Relaxed structures: C2221 Y3TaO7(100) on F-43m ScNiSb(110)

1 cell of Y3TaO7(100) on 3 of ScNiSb(110), with [001] along [1-1-2]; the film is strained by +0.4% and +0.1% in the plane and −0.2% along its normal. The learned potential PET-MAD placed the film on the substrate, for up to three pairs of terminations. DFT then relaxed up to 6 Å on each side of the interface, with the rest of the substrate held and the rest of the film rigid, and the same atoms of each slab alone.

The strained slab of C2221 Y3TaO7(100) alone (70 O, 10 Ta and 30 Y atoms), relaxed in r2SCAN+rVV10:
110
Lattice="4.2891 6.0657 0 -8.5783 6.0657 0 0 0 32" pbc="T T F"
O -3.214 3.808 6.9
Y -1.477 10.138 7.021
O -1.91 8.064 7.056
Y -1.682 2.289 7.496
O 0.744 7.141 7.696
O -4.676 5.828 7.968
O 0.283 3.068 8.119
O -3.02 10.904 8.317
O -1.606 5.566 8.547
Ta -0.889 7.401 8.516
Ta -3.316 4.705 8.606
O 3.339 6.584 8.67
O -0.555 9.373 8.833
Y -7.354 7.309 8.925
O -5.483 8.386 8.968
Y -5.08 10.431 8.996
O -2.184 3.151 9.457
Y -0.205 4.337 10.063
O -2.21 7.927 10.098
O 0.067 6.657 10.238
O -3.942 5.098 10.446
Y -1.869 10.237 10.424
Y -4.313 7.37 10.532
Y 2.183 7.198 10.552
O 0.205 2.241 10.808
O 2.025 4.762 10.77
O -6.556 6.35 10.848
O -4.044 9.965 10.958
Y -1.083 7.284 12.097
O -1.034 4.94 12.216
O 3.669 6.255 12.284
Ta -7.532 7.365 12.325
O 1.251 8.107 12.264
O -5.86 8.471 12.292
Ta -5.386 10.376 12.34
O -3.29 6.762 12.373
O -1.141 9.582 12.379
Y -3.235 4.342 12.489
O 0.143 2.308 13.702
O -6.613 6.367 13.706
O 2.034 4.922 13.834
O -4.215 9.821 13.839
Y 2.3 7.313 14.048
Y -4.478 7.426 14.05
Y -0.129 4.47 14.298
Y -2.049 10.27 14.302
O -2.289 3.441 14.514
O -4.179 5.236 14.518
O 0.177 6.853 14.657
O -2.356 7.883 14.656
Y -5.377 10.405 15.851
O 0.941 3.647 16.034
Ta -3.233 4.335 16.039
O -1.577 5.44 16.035
O 3.161 6.635 16.036
Ta -1.088 7.369 16.025
O -5.342 8.108 16.034
O -0.601 9.298 16.031
O -3.123 11.094 16.035
Y -7.524 7.375 16.207
O -2.324 3.334 17.423
O -4.146 5.341 17.419
O 0.075 6.788 17.557
O -2.256 7.954 17.552
Y -0.189 4.394 17.767
Y -1.989 10.346 17.765
Y 2.24 7.237 18.02
Y -4.418 7.503 18.015
O 0.11 2.203 18.235
O -6.578 6.473 18.232
O 1.933 4.85 18.374
O -4.112 9.886 18.375
Y -1.088 7.373 19.569
O 3.688 6.266 19.749
Ta -5.377 10.402 19.743
O -1.052 5.075 19.751
O -3.348 6.68 19.752
Ta -7.522 7.368 19.756
O 1.166 8.061 19.753
O -5.867 8.473 19.753
O -1.128 9.667 19.753
Y -3.301 4.3 19.963
O 0.216 2.366 21.172
O 1.95 4.901 21.247
O -4.198 9.896 21.248
O -6.708 6.394 21.324
Y -4.46 7.332 21.5
Y 2.149 7.382 21.57
Y -0.235 4.547 21.68
O -0.151 6.984 21.654
O -4.28 5.185 21.862
O -2.322 3.465 22.005
Y -2.097 10.234 22.048
O -2.538 7.964 22.631
Y 3.119 4.471 23.143
O 3.475 6.605 23.14
Y 1.04 1.504 23.157
O -1.487 5.504 23.264
O -5.362 8.244 23.415
Ta -0.674 7.428 23.483
Ta -3.244 4.527 23.584
O -0.458 9.326 23.576
O 0.781 3.607 23.811
O -3.379 10.387 23.906
O 0.831 6.466 24.058
O -3.973 6.032 24.398
Y -3.477 8.159 24.565
O -2.266 3.774 25.019
Y -0.43 4.863 25.046
O -1.558 7.243 25.183

The interface (33 Ni, 70 O, 33 Sb, 33 Sc, 10 Ta and 30 Y atoms), relaxed in r2SCAN+rVV10:
209
Lattice="4.2891 6.0657 0 -8.5783 6.0657 0 0 0 56" pbc="T T F"
Sb 0 3.015 6.778
Sb -4.289 9.081 6.778
Sb 0 9.081 6.778
Sc -4.288 6.031 6.98
Sc 0.001 6.031 6.98
Sc -4.288 12.096 6.98
Ni -2.145 4.454 7.08
Ni 2.144 4.454 7.08
Ni -2.145 10.52 7.08
Sc -2.142 3.027 9.03
Sc -6.431 9.093 9.03
Sc -2.142 9.093 9.03
Ni 0 1.508 9.075
Sb -6.434 6.076 9.06
Sb -2.145 6.076 9.06
Sb 2.144 6.076 9.06
Ni -4.289 7.574 9.075
Ni 0 7.574 9.075
Sc 0.002 0.001 11.195
Sb -4.29 3.034 11.193
Sb -0.001 3.034 11.193
Ni -2.145 4.547 11.195
Ni 2.144 4.547 11.195
Sc -4.287 6.067 11.195
Sc 0.002 6.067 11.195
Sb -4.29 9.1 11.193
Ni -2.145 10.612 11.195
Ni 0 1.516 13.321
Sc -2.145 3.033 13.321
Sc 2.145 3.033 13.321
Sb -6.434 6.066 13.321
Sb -2.145 6.066 13.321
Sb 2.145 6.066 13.321
Ni -4.289 7.582 13.321
Ni 0 7.582 13.321
Sc -2.145 9.099 13.321
Sc 0 0 15.466
Sb -4.289 3.033 15.466
Sb 0 3.033 15.466
Ni -6.434 4.549 15.466
Ni -2.145 4.549 15.466
Ni 2.145 4.549 15.466
Sc -4.289 6.066 15.466
Sc 0 6.066 15.466
Sb -4.289 9.099 15.466
Ni 0 1.516 17.61
Sc -2.145 3.033 17.61
Sc 2.145 3.033 17.61
Sb -6.434 6.066 17.61
Sb -2.145 6.066 17.61
Sb 2.145 6.066 17.61
Ni -4.289 7.582 17.61
Ni 0 7.582 17.61
Sc -2.145 9.099 17.61
Sc 0 0 19.755
Sb -4.289 3.033 19.755
Sb 0 3.033 19.755
Ni -6.434 4.549 19.755
Ni -2.145 4.549 19.755
Ni 2.145 4.549 19.755
Sc -4.289 6.066 19.755
Sc 0 6.066 19.755
Sb -4.289 9.099 19.755
Ni 0 1.516 21.899
Sc -2.145 3.033 21.899
Sc 2.145 3.033 21.899
Sb -6.434 6.066 21.899
Sb -2.145 6.066 21.899
Sb 2.145 6.066 21.899
Ni -4.289 7.582 21.899
Ni 0 7.582 21.899
Sc -2.145 9.099 21.899
Sb 0.015 3.022 24.021
Ni -2.159 4.547 24.018
Ni 2.162 4.551 24.034
Sc -0.004 6.043 24.049
Sb -4.263 9.087 24.029
Sb -0.04 9.085 24.017
Ni -6.435 4.553 24.057
Sc -4.306 6.057 24.065
Sc -4.275 12.11 24.068
Ni 0.024 1.446 26.131
Sc -2.209 2.979 26.072
Ni -0.045 7.531 26.113
Sc -6.318 9.066 26.115
Sb -2.226 6.097 26.18
Sb 2.129 6.089 26.227
Ni -4.291 7.565 26.21
Sc -2.186 9.105 26.24
Sb -6.372 6.063 26.28
Sb 0.077 3.26 27.856
Ni -2.232 4.442 28.072
Ni 2.131 4.669 28.297
Sb 0.005 8.986 28.294
Ni -2.137 10.51 28.27
Sc -8.499 6.129 28.45
Sc -0.257 6.106 28.388
Sb -4.362 9.095 28.472
Sc -4.285 5.778 28.934
O -0.195 0.967 30.248
Y 1.952 6.511 30.545
O -0.35 6.009 30.595
Y -0.656 3.503 30.654
O -4.006 4.989 30.86
O -2.51 2.483 31.138
O 0.677 3.11 32.172
Ta -3.578 3.733 32.184
O -0.753 8.463 32.152
Y -7.852 6.555 32.295
Ta -1.238 6.585 32.324
O -3.554 10.437 32.258
O -1.777 4.669 32.35
O 2.661 5.8 32.39
O -5.87 7.376 32.502
Y -5.631 9.566 32.578
O -2.796 7.164 33.164
O -4.515 4.47 33.726
O -0.201 6.155 33.793
Y -2.343 9.493 33.764
O -2.582 2.735 33.862
Y -0.433 3.661 34.043
Y -4.787 6.663 34.202
Y 2.038 6.601 34.328
O -0.087 1.469 34.499
O 1.733 4.128 34.545
O -4.437 9.02 34.507
O -6.864 5.503 34.677
Y -3.533 3.56 35.766
O -3.563 5.953 35.928
O -1.426 8.864 35.903
O -1.299 4.28 36.013
O 3.43 5.5 35.999
Ta -7.75 6.557 35.997
O 0.902 7.281 36.037
O -6.148 7.703 35.99
Ta -5.621 9.624 36.012
Y -1.323 6.583 36.173
O 1.712 4.073 37.389
O -4.367 9.09 37.386
O -0.12 1.42 37.523
O -6.822 5.677 37.518
Y 2 6.439 37.733
Y -4.656 6.726 37.732
Y -0.419 3.611 37.986
Y -2.237 9.554 37.981
O -0.166 5.99 38.202
O -2.488 7.174 38.198
O -2.567 2.526 38.34
O -4.382 4.571 38.341
Y -7.76 6.585 39.535
O 0.717 2.873 39.719
Ta -3.474 3.55 39.709
O -1.817 4.653 39.715
O 2.93 5.852 39.718
Ta -1.33 6.582 39.723
O -5.583 7.312 39.719
O -0.841 8.511 39.719
O -3.37 10.288 39.718
Y -5.612 9.616 39.891
O -0.078 6.057 41.103
O -2.577 7.106 41.107
O -2.533 2.644 41.236
O -4.409 4.453 41.241
Y -0.366 3.693 41.449
Y -2.29 9.472 41.451
Y 2.052 6.521 41.699
Y -4.708 6.644 41.704
O 1.801 4.141 41.916
O -4.455 9.023 41.919
O -0.093 1.538 42.058
O -6.856 5.559 42.058
Y -3.471 3.552 43.252
O -1.294 4.279 43.437
O 3.449 5.479 43.437
O -3.573 5.906 43.437
Ta -7.763 6.583 43.427
O 0.919 7.255 43.436
O -6.106 7.685 43.433
O -1.359 8.885 43.435
Ta -5.619 9.615 43.44
Y -1.341 6.633 43.646
O -4.287 9.123 44.718
O -0.151 1.456 44.907
O -6.805 5.655 44.919
O 1.786 4.052 44.983
Y 1.924 6.415 45.124
Y -4.635 6.785 45.263
Y -0.424 3.691 45.398
O -2.644 2.624 45.606
O -0.187 5.956 45.614
O -2.453 7.289 45.577
Y -2.295 9.602 45.66
O -4.459 4.692 46.189
Y -7.788 6.608 46.762
O -5.828 7.572 46.885
Ta -3.405 3.411 47.083
O -1.794 4.611 47.121
O 2.767 6.113 47.163
Ta -1.596 6.643 47.237
O -3.635 10.443 47.173
O 0.362 2.767 47.311
O -0.733 8.45 47.291
Y -5.73 9.689 47.254
O -3.074 6.788 48.17
O -2.508 2.697 48.75
O -0.311 6.102 48.686
Y -0.441 3.897 48.824
Y 1.732 6.47 48.932
O 1.741 4.33 49.176

The strained slab of C2221 Y3TaO7(100) alone (70 O, 10 Ta and 30 Y atoms), relaxed in r2SCAN+rVV10:
110
Lattice="4.2891 6.0657 0 -8.5783 6.0657 0 0 0 32" pbc="T T F"
O -0.344 1.364 6.546
Y 1.932 6.73 6.787
Y -0.657 3.57 6.899
O -2.688 2.713 7.017
O -0.212 5.904 6.968
O -4.254 5.094 7.608
O 0.674 3.2 8.408
O -0.73 8.371 8.423
Ta -3.614 3.72 8.506
Y -7.893 6.632 8.47
O -3.618 10.474 8.548
O -1.765 4.589 8.613
O 2.601 5.888 8.565
Ta -1.188 6.506 8.631
O -5.933 7.441 8.825
Y -5.662 9.6 8.967
O -2.762 7.107 9.453
Y -2.355 9.447 10.046
O -2.512 2.634 10.108
O -0.201 6.074 10.127
O -4.511 4.31 10.166
Y -0.436 3.604 10.334
Y -4.763 6.549 10.405
Y 2.056 6.554 10.617
O -0.048 1.397 10.727
O 1.745 4.111 10.828
O -4.427 8.98 10.797
O -6.834 5.423 10.993
Y -3.533 3.494 12.068
O -3.562 5.932 12.196
O -1.439 8.788 12.204
O -1.301 4.215 12.295
O 3.441 5.452 12.278
Ta -7.727 6.501 12.269
O 0.919 7.237 12.315
O -6.149 7.664 12.261
Ta -5.601 9.568 12.31
Y -1.315 6.529 12.453
O 1.72 4.018 13.669
O -4.359 9.036 13.665
O -0.112 1.366 13.803
O -6.814 5.623 13.798
Y 2.007 6.385 14.013
Y -4.648 6.671 14.011
Y -0.411 3.557 14.266
Y -2.23 9.499 14.261
O -0.158 5.936 14.481
O -2.481 7.12 14.478
O -2.559 2.472 14.62
O -4.375 4.517 14.62
Y -7.752 6.53 15.814
O 0.724 2.819 15.998
Ta -3.467 3.496 15.989
O -1.81 4.598 15.995
O 2.938 5.798 15.997
Ta -1.323 6.528 16.002
O -5.575 7.258 15.999
O -0.833 8.457 15.999
O -3.363 10.234 15.998
Y -5.604 9.562 16.171
O -0.07 6.003 17.383
O -2.569 7.051 17.387
O -2.525 2.59 17.515
O -4.401 4.399 17.52
Y -0.359 3.639 17.729
Y -2.282 9.417 17.731
Y 2.059 6.467 17.979
Y -4.7 6.59 17.984
O 1.808 4.087 18.196
O -4.447 8.969 18.199
O -0.086 1.484 18.338
O -6.848 5.505 18.338
Y -3.463 3.498 19.532
O -1.286 4.225 19.717
O 3.456 5.425 19.716
O -3.565 5.852 19.716
Ta -7.756 6.529 19.706
O 0.926 7.201 19.715
O -6.099 7.631 19.712
O -1.352 8.831 19.715
Ta -5.612 9.561 19.72
Y -1.333 6.579 19.925
O -4.28 9.069 20.998
O -0.143 1.401 21.186
O -6.797 5.6 21.199
O 1.793 3.998 21.262
Y 1.931 6.361 21.404
Y -4.627 6.731 21.543
Y -0.416 3.636 21.678
O -2.637 2.57 21.886
O -0.18 5.901 21.894
O -2.445 7.235 21.857
Y -2.288 9.548 21.939
O -4.451 4.638 22.469
Y -7.781 6.554 23.041
O -5.821 7.518 23.165
Ta -3.397 3.356 23.362
O -1.786 4.557 23.401
O 2.775 6.059 23.442
Ta -1.589 6.589 23.516
Y -5.723 9.635 23.534
O -3.628 10.389 23.452
O 0.37 2.712 23.591
O -0.726 8.396 23.571
O -3.066 6.734 24.45
O -2.5 2.643 25.029
O -0.304 6.048 24.966
Y -0.433 3.843 25.104
Y 1.74 6.416 25.212
O 1.749 4.276 25.456
